Relaxed surfaces of ZnAl2Se4 (I-4)

Miller indices refer to the conventional cell with roughly a = 5.6 Å, c = 10.9 Å. A slab's termination, or an adsorbate's site, needn't be the most stable one. Unless it was free, the lattice is the bulk crystal's, which may come from another functional.

A (101) slab (6 Al, 12 Se and 3 Zn atoms), relaxed in r2SCAN with the first 7 atoms held:
21
Lattice="5.5715 0 0 -2.7858 6.1228 0 0 0 27.5838" pbc="T T F"
Se 1.399 5.526 11.931
Zn 2.786 3.588 12.577
Se 1.329 1.682 13.16
Al 0 6.016 13.818
Se -1.399 4.2 14.526
Al 0 2.32 15.058
Se 4.243 0.409 15.652
Se 4.14 1.948 6.898
Zn 5.227 0.282 8.09
Se 1.331 4.245 8.187
Al 2.863 2.448 8.742
Se 1.467 0.656 9.641
Al -0.022 4.82 10.065
Se 4.216 2.953 10.722
Se 1.37 2.978 16.952
Zn 2.811 1.107 17.483
Se -1.337 5.223 18.114
Al 0.042 3.372 18.892
Al 2.438 5.635 19.516
Se 4.133 1.595 19.585
Se 1.401 3.987 20.724

A (100) slab (8 Al, 16 Se and 4 Zn atoms), relaxed in r2SCAN:
28
Lattice="5.5715 0 0 0 10.9048 0 0 0 25.2108" pbc="T T F"
Se 4.103 1.288 6.829
Se 1.428 4.149 6.957
Al 2.823 2.66 8.162
Zn 5.228 0.468 8.666
Al 0.37 4.994 8.778
Se 1.398 6.906 9.736
Se 4.128 3.994 9.823
Se 4.117 9.467 9.788
Se 1.47 1.475 9.86
Zn 2.818 5.502 11.242
Al 5.554 8.186 11.225
Al 2.758 10.879 11.19
Se 4.17 1.431 12.511
Se 1.344 4.031 12.59
Se 1.442 9.483 12.62
Se 4.187 6.883 12.7
Zn 5.539 0.05 13.968
Al 2.804 2.734 13.986
Al 0.028 5.427 14.021
Se 4.241 4.014 15.422
Se 1.316 6.927 15.351
Se 4.229 9.447 15.388
Se 1.388 1.453 15.475
Al 2.416 10.446 16.433
Zn 3.129 5.92 16.545
Al 5.534 8.113 17.049
Se 1.358 9.601 18.254
Se 4.255 6.74 18.382

A (101) slab (6 Al, 12 Se and 3 Zn atoms), relaxed in r2SCAN with the first 9 atoms held:
21
Lattice="5.5715 0 0 -2.7858 6.1228 0 0 0 28.2412" pbc="T T F"
Zn 2.786 3.588 11.348
Se 1.329 1.682 11.931
Al 0 6.016 12.589
Se -1.399 4.2 13.297
Al 0 2.32 13.829
Se 4.243 0.409 14.423
Se 1.399 2.991 15.664
Zn 2.786 1.053 16.31
Se -1.457 5.27 16.893
Se 1.362 4.229 7
Se 1.36 0.502 8.071
Al 2.415 2.525 8.108
Al -0.007 4.902 8.782
Se -1.303 2.93 9.529
Se 1.385 5.51 10.733
Al -0.013 3.442 17.494
Se 4.133 1.673 18.299
Al 2.823 5.96 18.8
Se 1.487 3.964 19.366
Zn -0.091 5.354 20.264
Se 0.934 0.429 20.908

A (121) slab (10 Al, 20 Se and 5 Zn atoms), relaxed in r2SCAN with the first 13 atoms held:
35
Lattice="6.7268 0 0 0.1953 10.3584 0 0 0 26.698" pbc="T T F"
Se 1.176 6.029 11.271
Al 5.671 5.201 11.568
Se 0.226 9.616 11.828
Zn 4.615 8.903 12.175
Se 5.537 2.971 12.441
Se 4.598 6.639 13.16
Al 2.307 5.95 13.389
Se 3.288 0.123 13.7
Al 1.251 9.653 13.997
Se 2.338 3.709 14.257
Zn 6.727 2.997 14.604
Se 1.118 7.422 14.87
Se 6.71 0.733 15.589
Se 2.322 0.533 6.862
Se 6.552 7.847 7.407
Zn 0.487 10.091 7.724
Se 5.607 1.478 8.776
Al 3.334 0.657 8.908
Al 4.883 7.513 8.863
Se 4.673 5.15 9.357
Se 3.38 8.842 10.045
Zn 2.553 4.361 10.249
Se 2.271 2.058 10.641
Al 6.664 1.491 10.92
Al 4.377 0.158 15.873
Se 5.52 4.574 16
Al 3.311 3.65 16.465
Se 4.521 8.241 16.708
Zn 2.196 7.585 17.18
Se 3.341 1.55 17.442
Al 6.69 4.965 17.968
Se 2.281 5.166 18.052
Al 5.979 7.941 18.531
Se 1.176 9.092 18.723
Se 5.538 5.948 19.688

A (102) slab (12 Al, 24 Se and 6 Zn atoms), relaxed in r2SCAN with the first 14 atoms held:
42
Lattice="5.5715 0 0 0 15.5911 0 0 0 23.8298" pbc="T T F"
Al 0 3.729 10.921
Se 4.115 5.634 10.867
Zn 0 7.627 10.921
Se 4.185 9.67 10.925
Se 4.243 13.421 10.876
Al 0 15.423 10.921
Se 4.172 1.783 11.014
Se 1.457 3.634 12.824
Se 1.329 11.439 12.815
Al 2.786 5.636 12.869
Al 2.786 9.534 12.869
Zn 2.786 13.432 12.869
Se 1.399 15.474 12.874
Se 1.387 7.588 12.963
Se 4.574 5.807 6.286
Se 3.98 2.017 6.773
Se 4.02 13.577 6.873
Se 4.121 9.6 6.986
Al 5.165 3.823 7.409
Al 5.326 7.626 7.426
Zn 5.245 11.776 7.595
Zn 2.87 1.758 8.863
Al 2.861 13.605 8.882
Se 1.311 15.446 8.896
Se 1.365 3.907 8.983
Se 1.524 7.559 8.955
Al 2.756 9.647 8.999
Se 1.439 11.594 9.17
Se 4.208 1.647 14.674
Se 4.232 9.4 14.75
Zn 5.534 3.674 14.782
Se 4.235 5.746 14.797
Al 0.039 15.193 14.843
Al 0.06 11.42 14.921
Se 4.136 13.349 14.945
Al 2.414 1.629 16.14
Al 2.539 5.716 16.432
Zn 2.416 9.455 16.406
Se 1.352 15.334 16.814
Se 1.393 3.657 16.865
Se 1.186 11.36 16.925
Se 1.757 7.46 17.571
